Relaxed surfaces of Cr3C2 (Pnma)

Miller indices refer to the conventional cell with roughly a = 5.5 Å, b = 2.8 Å, c = 11.4 Å. A slab's termination, or an adsorbate's site, needn't be the most stable one. Unless it was free, the lattice is the bulk crystal's, which may come from another functional.

A (001) slab (8 C and 12 Cr atoms), relaxed in RPBE with the first 10 atoms held:
20
Lattice="2.8028 0 0 0 5.5129 0 0 0 24.5833" pbc="T T F"
C 0.701 0.375 6.196
Cr 2.102 4.535 6.33
Cr 2.102 1.652 6.692
C 0.701 3.159 6.928
Cr 0.701 0.082 8.279
Cr 2.102 3.483 8.489
C 2.102 1.447 8.757
C 0.701 4.066 9.875
Cr 0.701 2.026 10.107
Cr 2.102 5.419 10.428
C 2.102 2.229 11.657
Cr 0.701 3.792 11.917
Cr 0.701 1.04 12.467
C 2.102 4.976 12.74
Cr 2.102 2.673 13.953
Cr 0.701 4.812 14.288
C 0.701 1.304 14.553
C 2.102 4.148 15.586
Cr 2.102 0.724 15.825
Cr 0.701 2.812 16.012

A (001) slab (8 C and 12 Cr atoms), relaxed in RPBE with the first 10 atoms held:
20
Lattice="2.8028 0 0 0 5.5129 0 0 0 24.5833" pbc="T T F"
Cr 0.701 2.802 6.067
Cr 2.102 0.715 6.255
C 2.102 4.139 6.492
C 0.701 1.294 7.528
Cr 0.701 4.801 7.79
Cr 2.102 2.664 8.126
C 2.102 4.965 9.341
Cr 0.701 1.027 9.612
Cr 0.701 3.783 10.158
C 2.102 2.209 10.428
Cr 2.102 5.415 11.615
Cr 0.701 2.024 11.98
C 0.701 4.067 12.212
C 2.102 1.465 13.337
Cr 2.102 3.495 13.591
Cr 0.701 0.093 13.796
C 0.701 3.171 15.159
Cr 2.102 1.665 15.391
Cr 2.102 4.547 15.747
C 0.701 0.387 15.881

A (001) slab with N added as an adsorbate (24 C, 36 Cr and 1 N atoms), relaxed in RPBE with the first 30 atoms held:
61
Lattice="2.8028 5.5129 0 -5.6055 5.5129 0 0 0 24.5833" pbc="T T F"
C -4.905 5.888 6.196
C -2.102 5.888 6.196
C 0.701 5.888 6.196
Cr -3.503 4.535 6.33
Cr -0.701 4.535 6.33
Cr 2.102 4.535 6.33
Cr -0.701 1.652 6.692
Cr -3.503 7.165 6.692
Cr -0.701 7.165 6.692
C -2.102 3.159 6.928
C 0.701 3.159 6.928
C -2.102 8.672 6.928
Cr -4.905 5.595 8.279
Cr -2.102 5.595 8.279
Cr 0.701 5.595 8.279
Cr -3.503 3.483 8.489
Cr -0.701 3.483 8.489
Cr -3.503 8.996 8.489
C -0.701 1.447 8.757
C -3.503 6.96 8.757
C -0.701 6.96 8.757
C -2.102 4.066 9.875
C 0.701 4.066 9.875
C -2.102 9.578 9.875
Cr 0.701 2.026 10.107
Cr -2.102 7.539 10.107
Cr 0.701 7.539 10.107
Cr -3.503 5.419 10.428
Cr -0.701 5.419 10.428
Cr 2.102 5.419 10.428
C -0.7 2.225 11.653
C -3.503 7.737 11.653
C -0.701 7.742 11.655
Cr -2.104 3.792 11.916
Cr 0.701 3.788 11.917
Cr -2.101 9.307 11.916
Cr -4.907 6.563 12.48
Cr -2.101 6.564 12.477
Cr 0.701 6.559 12.473
C -3.501 4.989 12.726
C -0.702 4.989 12.717
C 2.102 4.987 12.707
Cr -0.704 2.677 13.966
Cr -3.505 8.163 13.962
Cr -0.696 8.194 13.965
Cr -2.089 4.812 14.268
Cr 0.681 4.812 14.281
Cr -2.097 10.312 14.272
C 0.701 6.822 14.544
C -4.909 6.807 14.59
C -2.096 6.821 14.589
C 2.098 4.231 15.54
C -3.512 4.157 15.57
C -0.69 4.151 15.585
Cr -0.665 6.224 15.816
Cr 2.061 6.24 15.828
Cr -3.497 6.214 15.86
Cr -2.103 2.84 16.019
Cr 0.786 2.853 16.099
Cr -2.186 8.369 16.096
N -3.498 7.525 17.135

A (001) slab with N added as an adsorbate (24 C, 36 Cr and 1 N atoms), relaxed in RPBE with the first 30 atoms held:
61
Lattice="2.8028 5.5129 0 -5.6055 5.5129 0 0 0 24.5833" pbc="T T F"
C -4.905 5.888 6.196
C -2.102 5.888 6.196
C 0.701 5.888 6.196
Cr -3.503 4.535 6.33
Cr -0.701 4.535 6.33
Cr 2.102 4.535 6.33
Cr -0.701 1.652 6.692
Cr -3.503 7.165 6.692
Cr -0.701 7.165 6.692
C -2.102 3.159 6.928
C 0.701 3.159 6.928
C -2.102 8.672 6.928
Cr -4.905 5.595 8.279
Cr -2.102 5.595 8.279
Cr 0.701 5.595 8.279
Cr -3.503 3.483 8.489
Cr -0.701 3.483 8.489
Cr -3.503 8.996 8.489
C -0.701 1.447 8.757
C -3.503 6.96 8.757
C -0.701 6.96 8.757
C -2.102 4.066 9.875
C 0.701 4.066 9.875
C -2.102 9.578 9.875
Cr 0.701 2.026 10.107
Cr -2.102 7.539 10.107
Cr 0.701 7.539 10.107
Cr -3.503 5.419 10.428
Cr -0.701 5.419 10.428
Cr 2.102 5.419 10.428
C -0.702 2.228 11.65
C -3.503 7.744 11.655
C -0.7 7.734 11.651
Cr -2.101 3.793 11.925
Cr 0.7 3.803 11.921
Cr -2.104 9.302 11.916
Cr 0.701 6.548 12.476
Cr -4.905 6.568 12.466
Cr -2.105 6.552 12.469
C -3.505 4.989 12.729
C -0.701 4.976 12.743
C 2.102 4.987 12.732
Cr -0.712 2.675 13.948
Cr -3.498 8.172 13.947
Cr -0.699 8.166 13.94
Cr -2.103 4.823 14.299
Cr 0.704 4.811 14.31
Cr -2.107 10.315 14.253
C -4.908 6.807 14.517
C -2.11 6.824 14.585
C 0.706 6.807 14.577
C -3.496 4.15 15.545
C -3.499 9.619 15.541
C -0.709 4.147 15.585
Cr -0.702 6.24 15.838
Cr -0.631 0.697 15.923
Cr -3.578 6.212 15.929
Cr -2.125 2.818 15.991
Cr 0.685 2.818 16.025
Cr -2.062 8.364 16
N -4.896 6.816 17.109

A (001) slab with O added as an adsorbate (24 C, 36 Cr and 1 O atoms), relaxed in RPBE with the first 30 atoms held:
61
Lattice="2.8028 5.5129 0 -5.6055 5.5129 0 0 0 24.5833" pbc="T T F"
C -4.905 5.888 6.196
C -2.102 5.888 6.196
C 0.701 5.888 6.196
Cr -3.503 4.535 6.33
Cr -0.701 4.535 6.33
Cr 2.102 4.535 6.33
Cr -0.701 1.652 6.692
Cr -3.503 7.165 6.692
Cr -0.701 7.165 6.692
C -2.102 3.159 6.928
C 0.701 3.159 6.928
C -2.102 8.672 6.928
Cr -4.905 5.595 8.279
Cr -2.102 5.595 8.279
Cr 0.701 5.595 8.279
Cr -3.503 3.483 8.489
Cr -0.701 3.483 8.489
Cr -3.503 8.996 8.489
C -0.701 1.447 8.757
C -3.503 6.96 8.757
C -0.701 6.96 8.757
C -2.102 4.066 9.875
C 0.701 4.066 9.875
C -2.102 9.578 9.875
Cr 0.701 2.026 10.107
Cr -2.102 7.539 10.107
Cr 0.701 7.539 10.107
Cr -3.503 5.419 10.428
Cr -0.701 5.419 10.428
Cr 2.102 5.419 10.428
C -0.7 2.226 11.654
C -3.503 7.738 11.651
C -0.702 7.741 11.655
Cr -2.104 3.791 11.915
Cr 0.701 3.787 11.916
Cr -2.1 9.305 11.916
Cr -4.906 6.562 12.481
Cr -2.101 6.563 12.479
Cr 0.7 6.557 12.471
C -3.499 4.988 12.727
C -0.705 4.988 12.719
C 2.102 4.988 12.704
Cr -0.708 2.673 13.958
Cr -3.505 8.17 13.956
Cr -0.692 8.193 13.96
Cr -2.09 4.81 14.275
Cr 0.68 4.808 14.275
Cr -2.092 10.312 14.271
C 0.701 6.818 14.54
C -4.903 6.804 14.586
C -2.1 6.819 14.588
C 2.098 4.225 15.531
C -0.683 4.129 15.582
C -3.517 4.172 15.588
Cr -0.668 6.216 15.812
Cr 2.066 6.233 15.82
Cr -3.497 6.221 15.867
Cr -2.11 2.822 16.016
Cr 0.771 2.847 16.077
Cr -2.164 8.373 16.074
O -3.486 7.531 17.208

A (001) slab with O added as an adsorbate (24 C, 36 Cr and 1 O atoms), relaxed in RPBE with the first 30 atoms held:
61
Lattice="2.8028 5.5129 0 -5.6055 5.5129 0 0 0 24.5833" pbc="T T F"
C -4.905 5.888 6.196
C -2.102 5.888 6.196
C 0.701 5.888 6.196
Cr -3.503 4.535 6.33
Cr -0.701 4.535 6.33
Cr 2.102 4.535 6.33
Cr -0.701 1.652 6.692
Cr -3.503 7.165 6.692
Cr -0.701 7.165 6.692
C -2.102 3.159 6.928
C 0.701 3.159 6.928
C -2.102 8.672 6.928
Cr -4.905 5.595 8.279
Cr -2.102 5.595 8.279
Cr 0.701 5.595 8.279
Cr -3.503 3.483 8.489
Cr -0.701 3.483 8.489
Cr -3.503 8.996 8.489
C -0.701 1.447 8.757
C -3.503 6.96 8.757
C -0.701 6.96 8.757
C -2.102 4.066 9.875
C 0.701 4.066 9.875
C -2.102 9.578 9.875
Cr 0.701 2.026 10.107
Cr -2.102 7.539 10.107
Cr 0.701 7.539 10.107
Cr -3.503 5.419 10.428
Cr -0.701 5.419 10.428
Cr 2.102 5.419 10.428
C -0.7 2.229 11.657
C -3.504 7.737 11.652
C -0.701 7.738 11.654
Cr -2.102 3.799 11.92
Cr 0.7 3.79 11.918
Cr -2.102 9.305 11.924
Cr -2.1 6.546 12.472
Cr -4.908 6.551 12.469
Cr 0.701 6.558 12.462
C -0.703 4.98 12.745
C 2.102 4.979 12.743
C -3.502 4.969 12.752
Cr -3.502 8.17 13.942
Cr -0.7 2.668 13.959
Cr -0.704 8.192 13.958
Cr -2.095 4.812 14.319
Cr 0.693 4.805 14.271
Cr -2.103 10.331 14.303
C 0.698 6.807 14.509
C -4.913 6.815 14.563
C -2.095 6.81 14.562
C -3.503 4.128 15.589
C -0.699 4.106 15.571
C 2.103 4.172 15.582
Cr -3.504 6.239 15.826
Cr -0.65 6.234 15.894
Cr 2.044 6.235 15.897
Cr -2.106 2.789 16.023
Cr 0.745 2.819 15.991
Cr -2.139 8.33 15.992
O 0.703 6.752 17.183
